Relaxed structures from a DFT study of pyrrole adsorbed on α-cristobalite SiO2(101) with 2.4 OSiMe3 and 2.4 OH per nm²

They can include metastable forms and reference structures, such as a clean host or a free molecule. Learned potentials proposed many of the starting structures, and made any amorphous part.

A slab (C16H53NO64Si36), relaxed in r2SCAN+rVV10 with the first 40 atoms held:
170
Lattice="12.8567 0 0 -2.0524 12.6918 0 0 0 33" pbc="T T F"
H 7.08 2.814 5
H 3.353 5.987 5
H -0.375 9.16 5
H 8.755 12.333 5
H 1.73 0.184 5.474
H 10.859 3.357 5.474
H 7.132 6.53 5.474
H 3.405 9.703 5.474
O 5.86 1.102 6.332
O 2.133 4.275 6.332
O 11.262 7.448 6.332
O 7.535 10.621 6.332
Si 6.589 2.542 6.355
Si 2.862 5.715 6.355
Si -0.866 8.888 6.355
Si 8.264 12.061 6.355
Si 2.254 0.294 6.843
O 9.267 0.518 6.773
Si 11.383 3.467 6.843
O 5.539 3.691 6.773
Si 7.656 6.64 6.843
O 1.812 6.864 6.773
Si 3.929 9.813 6.843
O 10.941 10.037 6.773
O 0 2.816 6.898
O 9.129 5.989 6.898
O 5.402 9.162 6.898
O 1.675 12.335 6.898
Si 5.232 0.017 7.345
O 2.383 1.84 7.29
Si 1.505 3.19 7.345
O 11.512 5.013 7.29
Si 10.634 6.363 7.345
O 7.785 8.186 7.29
Si 6.907 9.536 7.345
O 4.058 11.358 7.29
O 7.806 2.577 7.414
O 4.078 5.75 7.414
O 0.351 8.923 7.414
O 9.48 12.096 7.414
Si 9.104 1.722 7.835
Si 5.377 4.891 7.847
Si 1.649 8.068 7.841
O 10.411 2.671 7.866
O 6.681 5.845 7.866
O 2.957 9.016 7.865
Si 10.777 11.234 7.854
O -0.773 12.189 7.866
O 5.278 0.646 8.832
O 10.672 6.999 8.83
O 6.932 10.148 8.847
O 1.533 3.796 8.851
O 8.881 1.12 9.309
O 5.178 4.293 9.332
O 1.433 7.492 9.329
O 10.585 10.638 9.344
O 9.617 5.059 10.219
O 2.14 11.389 10.201
Si 4.849 0.174 10.311
O 0.495 1.875 10.294
Si 10.255 6.543 10.321
O 5.896 8.208 10.265
Si 6.519 9.698 10.343
Si 1.135 3.357 10.357
O 11.098 0.575 10.649
O 7.378 3.767 10.723
O 3.637 6.947 10.675
Si 9.6 1.156 10.751
Si 5.862 4.31 10.796
Si 2.136 7.522 10.78
O -0.107 10.1 10.778
Si -1.622 10.663 10.827
O 3.73 1.17 10.912
O 9.148 7.554 10.917
O 0.036 4.366 10.978
O 5.404 10.699 10.956
O 6.121 0.214 11.297
Si 12.552 0.878 11.29
O 9.682 2.664 11.333
O 2.426 3.401 11.326
Si 8.875 4.061 11.259
O 11.548 6.585 11.281
Si 5.11 7.219 11.28
O 7.789 9.755 11.33
Si 1.396 10.425 11.27
O 5.897 5.814 11.4
O 2.196 9.027 11.391
O -1.555 12.173 11.408
O 8.734 0.226 11.732
O 5.011 3.345 11.764
O 1.286 6.583 11.766
O 10.357 9.736 11.811
Si 5.324 12.049 11.849
Si 3.647 2.483 11.86
Si -0.077 5.718 11.864
Si 9.006 8.848 11.886
O 1.436 11.126 12.744
O 12.461 1.47 12.796
O 8.911 4.669 12.76
O 5.06 7.829 12.782
H 1.237 12.07 12.792
H 12.117 2.358 12.933
H 8.438 5.488 12.937
H 4.726 8.723 12.904
O 3.411 1.977 13.367
O -0.304 5.361 13.412
O 8.714 8.35 13.376
O 5.133 11.694 13.403
H -0.107 8.446 13.471
H 7.678 2.124 13.602
H 11.066 8.066 13.826
H 5.983 1.757 13.934
H 3.796 5.003 14.008
H -1.205 12.099 14.125
C -0.783 8.052 14.237
H 9.881 0.323 14.316
C 6.994 1.699 14.341
H 6.824 6.071 14.34
H 6.396 9.893 14.335
H 0.925 3.611 14.377
H 5.216 4.101 14.54
H 2.184 6.861 14.592
H 0.855 10.806 14.641
C 4.172 4.321 14.775
Si -0.234 6.358 14.756
Si 5.429 12.64 14.754
Si 3.201 2.729 14.852
Si 8.071 8.133 14.892
H 8.4 5.632 15.042
H 0.891 1.984 15.08
C 1.382 2.958 15.121
C 7.578 6.346 15.084
H -0.76 8.747 15.079
C 6.536 9.161 15.13
C -0.928 11.805 15.125
H 7.041 2.341 15.225
H 5.65 8.525 15.157
C 7.248 12.644 15.165
C 1.511 6.522 15.384
N 0.223 11.109 15.369
H 7.644 11.666 15.441
H 4.15 4.855 15.727
H 10.501 5.49 15.681
H 1.912 5.6 15.799
H 3.332 11.893 15.809
H 9.481 0.632 16.003
C 11.534 5.551 16.027
H 9.73 9.629 15.973
H 1.195 3.382 16.112
H 7.1 6.228 16.061
H 6.595 9.701 16.076
C 4.384 11.896 16.101
H 3.363 0.662 16.205
H 4.927 1.499 16.16
C 3.848 1.641 16.206
H 11.878 4.532 16.218
H 1.524 7.28 16.174
H 10.177 7.943 16.211
C 9.332 8.628 16.162
H 4.682 10.865 16.291
C -1.559 12.006 16.333
H 10.366 12.53 16.474
C 0.337 10.848 16.706
H 11.545 6.092 16.975
H 4.465 12.452 17.038
H 8.859 8.641 17.148
H 1.186 10.312 17.097
H 3.616 2.11 17.166
C -0.759 11.398 17.334
H -0.958 11.368 18.393

A slab (C16H53NO64Si36), relaxed in r2SCAN+rVV10 with the first 40 atoms held:
170
Lattice="12.8567 0 0 -2.0524 12.6918 0 0 0 33" pbc="T T F"
H 7.08 2.814 5
H 3.353 5.987 5
H -0.375 9.16 5
H 8.755 12.333 5
H 1.73 0.184 5.474
H 10.859 3.357 5.474
H 7.132 6.53 5.474
H 3.405 9.703 5.474
O 5.86 1.102 6.332
O 2.133 4.275 6.332
O 11.262 7.448 6.332
O 7.535 10.621 6.332
Si 6.589 2.542 6.355
Si 2.862 5.715 6.355
Si -0.866 8.888 6.355
Si 8.264 12.061 6.355
Si 2.254 0.294 6.843
O 9.267 0.518 6.773
Si 11.383 3.467 6.843
O 5.539 3.691 6.773
Si 7.656 6.64 6.843
O 1.812 6.864 6.773
Si 3.929 9.813 6.843
O 10.941 10.037 6.773
O 0 2.816 6.898
O 9.129 5.989 6.898
O 5.402 9.162 6.898
O 1.675 12.335 6.898
Si 5.232 0.017 7.345
O 2.383 1.84 7.29
Si 1.505 3.19 7.345
O 11.512 5.013 7.29
Si 10.634 6.363 7.345
O 7.785 8.186 7.29
Si 6.907 9.536 7.345
O 4.058 11.358 7.29
O 7.806 2.577 7.414
O 4.078 5.75 7.414
O 0.351 8.923 7.414
O 9.48 12.096 7.414
Si 9.103 1.722 7.834
Si 5.377 4.892 7.847
Si 1.648 8.068 7.842
O 10.411 2.67 7.866
O 6.681 5.845 7.865
O 2.956 9.016 7.865
Si 10.778 11.235 7.853
O -0.773 12.189 7.866
O 5.275 0.643 8.833
O 10.675 7 8.829
O 6.927 10.152 8.847
O 1.538 3.792 8.852
O 8.876 1.121 9.308
O 5.182 4.295 9.333
O 1.43 7.49 9.329
O 10.584 10.647 9.347
O 9.608 5.061 10.208
O 2.149 11.398 10.242
Si 4.852 0.186 10.317
O 0.511 1.863 10.295
Si 10.252 6.542 10.319
O 5.881 8.223 10.267
Si 6.514 9.708 10.345
Si 1.136 3.353 10.355
O 11.101 0.579 10.628
Si 9.604 1.161 10.744
O 7.375 3.771 10.738
O 3.629 6.95 10.684
Si 5.861 4.321 10.801
Si 2.126 7.522 10.785
O -0.11 10.111 10.783
Si -1.626 10.663 10.83
O 3.736 1.189 10.909
O 9.144 7.554 10.911
O 0.026 4.358 10.962
O 5.408 10.715 10.965
O 6.13 0.239 11.296
Si 12.548 0.88 11.287
O 9.688 2.669 11.324
O 2.419 3.409 11.335
Si 8.878 4.065 11.258
O 11.54 6.576 11.285
Si 5.102 7.229 11.283
O 7.789 9.757 11.327
Si 1.39 10.43 11.298
O 5.9 5.829 11.395
O 2.18 9.024 11.398
O -1.575 12.167 11.438
O 8.745 0.234 11.734
O 5.004 3.366 11.772
O 1.277 6.574 11.764
O 10.357 9.73 11.811
Si 3.645 2.495 11.864
Si -0.083 5.705 11.859
Si 9.002 8.845 11.884
Si 5.328 12.069 11.853
O 12.428 1.492 12.783
O 8.932 4.675 12.758
O 5.059 7.836 12.787
O 1.382 11.103 12.782
H 12.103 2.39 12.899
H 8.438 5.478 12.947
H 4.69 8.715 12.917
H 1.424 12.062 12.867
O 3.415 1.98 13.369
O -0.306 5.322 13.401
O 8.713 8.348 13.374
O 5.122 11.735 13.409
H 7.621 2.165 13.548
H -0.104 8.393 13.527
H 11.049 8.035 13.817
H -0.674 11.524 13.806
H 5.939 1.797 13.935
H 3.693 5.019 13.98
H 6.73 6.116 14.204
H 9.837 0.497 14.27
C 6.961 1.75 14.314
C -0.815 7.998 14.26
H 6.417 9.926 14.273
H 0.875 3.537 14.391
H 5.147 4.173 14.514
Si 7.476 0.011 14.744
H 2.117 6.803 14.74
C 4.097 4.359 14.753
Si -0.301 6.289 14.769
N -0.847 11.574 14.797
H 10.104 12.523 14.781
Si 3.183 2.736 14.851
Si 8.026 8.119 14.87
H 8.236 5.607 15.013
C 7.441 6.354 15.001
C 9.302 0.052 15.114
H 0.899 1.903 15.079
C 1.358 2.894 15.127
H -0.805 8.68 15.113
C 6.554 9.234 15.104
H 7.031 2.41 15.184
H 5.638 8.649 15.202
H 7.687 11.766 15.313
C 10.883 12.082 15.38
H 10.394 5.379 15.549
C 1.408 6.439 15.487
H 0.941 10.644 15.48
H 4.061 4.903 15.699
C 0.004 11.097 15.755
H 3.366 11.921 15.849
H 1.793 5.508 15.897
H 6.892 6.249 15.941
H 9.491 0.684 15.987
C 11.406 5.435 15.955
H 6.676 9.826 16.012
H 1.157 3.299 16.122
H 11.751 4.412 16.122
H 9.7 9.51 16.057
C 4.422 11.965 16.124
H 3.422 0.681 16.2
H 4.955 1.575 16.165
C 3.872 1.677 16.206
H 10.11 7.799 16.197
C 9.283 8.506 16.18
H 1.378 7.176 16.296
H 4.753 10.949 16.34
C -1.84 11.937 16.743
H 11.36 5.937 16.924
C -0.589 11.31 16.981
H 4.501 12.55 17.043
H 3.617 2.135 17.166
H 8.794 8.47 17.158
H 10.299 12.25 17.484
H -0.165 11.051 17.938

A slab (C16H53NO64Si36), relaxed in r2SCAN+rVV10 with the first 40 atoms held:
170
Lattice="12.8567 0 0 -2.0524 12.6918 0 0 0 33" pbc="T T F"
H 7.08 2.814 5
H 3.353 5.987 5
H -0.375 9.16 5
H 8.755 12.333 5
H 1.73 0.184 5.474
H 10.859 3.357 5.474
H 7.132 6.53 5.474
H 3.405 9.703 5.474
O 5.86 1.102 6.332
O 2.133 4.275 6.332
O 11.262 7.448 6.332
O 7.535 10.621 6.332
Si 6.589 2.542 6.355
Si 2.862 5.715 6.355
Si -0.866 8.888 6.355
Si 8.264 12.061 6.355
Si 2.254 0.294 6.843
O 9.267 0.518 6.773
Si 11.383 3.467 6.843
O 5.539 3.691 6.773
Si 7.656 6.64 6.843
O 1.812 6.864 6.773
Si 3.929 9.813 6.843
O 10.941 10.037 6.773
O 0 2.816 6.898
O 9.129 5.989 6.898
O 5.402 9.162 6.898
O 1.675 12.335 6.898
Si 5.232 0.017 7.345
O 2.383 1.84 7.29
Si 1.505 3.19 7.345
O 11.512 5.013 7.29
Si 10.634 6.363 7.345
O 7.785 8.186 7.29
Si 6.907 9.536 7.345
O 4.058 11.358 7.29
O 7.806 2.577 7.414
O 4.078 5.75 7.414
O 0.351 8.923 7.414
O 9.48 12.096 7.414
Si 9.102 1.722 7.834
Si 5.377 4.892 7.846
Si 1.649 8.068 7.84
O 10.411 2.669 7.866
O 6.681 5.845 7.865
O 2.957 9.016 7.865
Si 10.779 11.235 7.854
O -0.774 12.192 7.865
O 5.274 0.642 8.834
O 10.674 6.999 8.829
O 6.938 10.152 8.845
O 1.524 3.792 8.854
O 8.87 1.124 9.309
O 5.181 4.295 9.332
O 1.432 7.481 9.323
O 10.601 10.644 9.349
O 9.642 5.051 10.227
O 2.155 11.394 10.234
Si 4.859 0.18 10.321
O 0.519 1.872 10.327
Si 10.27 6.54 10.323
O 5.907 8.209 10.258
Si 6.528 9.698 10.34
Si 1.148 3.361 10.367
O 11.101 0.585 10.61
Si 9.599 1.155 10.743
O 7.391 3.773 10.706
O 3.651 6.938 10.65
Si 5.876 4.317 10.791
Si 2.15 7.514 10.766
O -0.09 10.124 10.805
Si -1.61 10.663 10.834
O 3.747 1.186 10.918
O 9.157 7.542 10.923
O 0.041 4.353 11.002
O 5.413 10.698 10.952
O 6.147 0.23 11.289
Si 12.54 0.875 11.284
O 9.682 2.657 11.341
O 2.448 3.419 11.321
Si 8.883 4.06 11.26
O 11.568 6.588 11.274
Si 5.117 7.22 11.27
O 7.803 9.752 11.324
Si 1.42 10.422 11.306
O 5.915 5.822 11.393
O 2.213 9.014 11.372
O -1.581 12.169 11.438
O 8.756 0.211 11.733
O 5.032 3.356 11.768
O 1.31 6.567 11.754
O 10.369 9.725 11.808
Si 5.335 12.048 11.845
Si 3.666 2.499 11.862
Si -0.062 5.721 11.868
Si 9.016 8.842 11.884
O 12.379 1.469 12.794
O 8.904 4.664 12.763
O 5.051 7.831 12.77
O 1.492 11.051 12.799
H 12.071 2.376 12.896
H 8.456 5.498 12.932
H 4.674 8.707 12.894
H 1.247 11.97 12.95
O 3.428 2.012 13.374
O -0.288 5.39 13.423
O 8.728 8.351 13.375
H -0.016 8.472 13.403
O 5.137 11.688 13.396
H 7.631 2.107 13.58
H 11.155 8.141 13.801
H 5.937 1.746 13.921
H 3.879 5.034 14.018
H -0.717 11.301 13.999
C -0.686 8.111 14.19
H 9.814 0.376 14.319
C 6.948 1.69 14.326
H 0.971 3.653 14.37
H 6.421 9.905 14.357
H 12.301 0.158 14.485
H 5.284 4.105 14.542
H 6.916 6.078 14.477
H 2.26 6.877 14.508
Si -0.16 6.421 14.74
C 4.245 4.343 14.782
Si 5.388 12.636 14.751
Si 3.246 2.769 14.858
Si 8.128 8.18 14.914
H -0.628 8.829 15.01
C -0.995 11.6 14.995
H 0.941 2.044 15.113
C 1.43 3.02 15.129
H 8.542 5.693 15.083
H 5.691 8.502 15.13
C 6.562 9.159 15.139
H 7 2.34 15.204
C 7.703 6.384 15.173
N 10.766 12.384 15.216
C 7.204 12.679 15.175
C 1.601 6.564 15.322
H 7.63 11.716 15.453
H 4.236 4.874 15.736
H 1.997 5.644 15.745
H 10.582 5.613 15.738
H 3.298 11.834 15.769
H 9.735 9.795 15.896
H 9.414 0.677 16.01
H 1.242 3.465 16.109
C 11.623 5.67 16.059
H 1.649 7.336 16.096
C 9.401 8.779 16.127
H 6.586 9.679 16.098
C 4.344 11.872 16.083
H 3.376 0.68 16.158
H 4.945 1.509 16.176
C 3.868 1.655 16.202
H 7.29 6.264 16.179
H 10.285 8.145 16.162
C -0.449 11.283 16.22
H 11.957 4.654 16.279
H 4.667 10.849 16.28
H 0.419 10.663 16.378
C 10.609 12.595 16.559
H 11.859 0.515 16.935
H 11.659 6.243 16.988
H 4.393 12.431 17.02
H 8.964 8.797 17.129
H 3.613 2.099 17.17
C -1.243 11.916 17.211
H -1.099 11.876 18.279

A slab (C16H53NO64Si36), relaxed in r2SCAN+rVV10 with the first 40 atoms held:
170
Lattice="12.8567 0 0 -2.0524 12.6918 0 0 0 33" pbc="T T F"
H 7.08 2.814 5
H 3.353 5.987 5
H -0.375 9.16 5
H 8.755 12.333 5
H 1.73 0.184 5.474
H 10.859 3.357 5.474
H 7.132 6.53 5.474
H 3.405 9.703 5.474
O 5.86 1.102 6.332
O 2.133 4.275 6.332
O 11.262 7.448 6.332
O 7.535 10.621 6.332
Si 6.589 2.542 6.355
Si 2.862 5.715 6.355
Si -0.866 8.888 6.355
Si 8.264 12.061 6.355
Si 2.254 0.294 6.843
O 9.267 0.518 6.773
Si 11.383 3.467 6.843
O 5.539 3.691 6.773
Si 7.656 6.64 6.843
O 1.812 6.864 6.773
Si 3.929 9.813 6.843
O 10.941 10.037 6.773
O 0 2.816 6.898
O 9.129 5.989 6.898
O 5.402 9.162 6.898
O 1.675 12.335 6.898
Si 5.232 0.017 7.345
O 2.383 1.84 7.29
Si 1.505 3.19 7.345
O 11.512 5.013 7.29
Si 10.634 6.363 7.345
O 7.785 8.186 7.29
Si 6.907 9.536 7.345
O 4.058 11.358 7.29
O 7.806 2.577 7.414
O 4.078 5.75 7.414
O 0.351 8.923 7.414
O 9.48 12.096 7.414
Si 9.104 1.722 7.835
Si 5.377 4.892 7.846
Si 1.649 8.068 7.841
O 10.411 2.67 7.866
O 6.681 5.845 7.865
O 2.957 9.016 7.865
Si 10.778 11.236 7.853
O -0.773 12.189 7.866
O 5.274 0.647 8.832
O 10.672 7 8.829
O 6.929 10.151 8.846
O 1.531 3.789 8.854
O 8.885 1.119 9.31
O 5.18 4.294 9.331
O 1.433 7.487 9.328
O 10.585 10.648 9.347
O 9.638 5.046 10.214
O 2.164 11.383 10.22
Si 4.863 0.172 10.315
O 0.527 1.854 10.312
Si 10.269 6.533 10.321
O 5.911 8.203 10.264
Si 6.529 9.694 10.343
Si 1.15 3.345 10.363
O 11.113 0.58 10.637
Si 9.61 1.151 10.748
O 7.389 3.773 10.709
O 3.645 6.952 10.665
Si 5.872 4.311 10.792
Si 2.14 7.517 10.778
O -0.097 10.108 10.765
Si -1.615 10.654 10.826
O 3.745 1.161 10.928
O 9.157 7.532 10.931
O 0.044 4.342 10.993
O 5.416 10.688 10.972
O 6.147 0.22 11.284
Si 12.559 0.871 11.299
O 9.683 2.656 11.339
O 2.448 3.401 11.321
Si 8.885 4.058 11.255
O 11.568 6.574 11.271
Si 5.116 7.218 11.277
O 7.811 9.751 11.315
Si 1.402 10.424 11.284
O 5.902 5.813 11.4
O 2.189 9.016 11.395
O -1.566 12.155 11.446
O 8.757 0.209 11.73
O 5.032 3.338 11.76
O 1.303 6.56 11.759
O 10.375 9.714 11.806
Si 3.665 2.483 11.863
Si -0.064 5.704 11.865
Si 9.016 8.837 11.886
Si 5.338 12.047 11.851
O 12.45 1.465 12.803
O 8.915 4.671 12.754
O 5.064 7.829 12.779
O 1.407 11.105 12.76
H 1.384 12.065 12.84
H 12.141 2.367 12.933
H 8.439 5.488 12.927
H 4.702 8.712 12.904
O 3.431 1.993 13.376
O -0.295 5.357 13.415
O 8.715 8.359 13.379
O 5.129 11.713 13.407
H -0.106 8.437 13.453
H 7.667 2.133 13.553
H 11.065 8.063 13.814
H -0.858 11.761 13.795
H 5.975 1.792 13.924
H 3.769 5.04 13.94
C -0.783 8.051 14.222
H 9.851 0.372 14.277
C 6.992 1.729 14.313
H 6.808 6.093 14.316
H 6.403 9.91 14.325
H 0.928 3.603 14.379
H 5.211 4.175 14.475
H 2.18 6.865 14.609
C 4.166 4.383 14.718
Si 5.422 12.674 14.748
Si 3.226 2.776 14.847
Si -0.237 6.361 14.756
N -0.898 11.732 14.8
Si 8.065 8.141 14.892
H 8.374 5.637 15.032
H 12.133 0.003 15.084
H 0.934 1.988 15.112
C 1.406 2.973 15.13
C 7.556 6.358 15.07
H -0.753 8.756 15.056
C 6.542 9.186 15.128
C 7.244 12.685 15.14
H 7.064 2.389 15.183
H 5.65 8.56 15.169
H 0.937 10.731 15.195
C 1.501 6.532 15.397
H 7.65 11.709 15.401
C 0.05 11.173 15.613
C -1.937 12.209 15.551
H 4.147 4.94 15.657
H 10.492 5.486 15.662
H 1.9 5.614 15.824
H 3.335 11.932 15.827
H 9.492 0.671 15.977
C 11.522 5.551 16.018
H 7.067 6.237 16.041
H 9.714 9.628 16
H 1.217 3.408 16.114
H 6.612 9.738 16.067
C 4.389 11.945 16.109
H 3.436 0.745 16.236
H 4.986 1.606 16.166
C 3.906 1.731 16.217
H 11.869 4.533 16.21
H 1.507 7.297 16.18
H 10.18 7.939 16.192
C 9.329 8.617 16.165
H 4.692 10.917 16.312
C -0.39 11.298 16.912
C -1.647 11.957 16.874
H 11.522 6.091 16.967
H 4.477 12.514 17.038
H 3.672 2.216 17.169
H 8.861 8.601 17.154
H 10.589 12.217 17.715
H 0.139 10.962 17.789
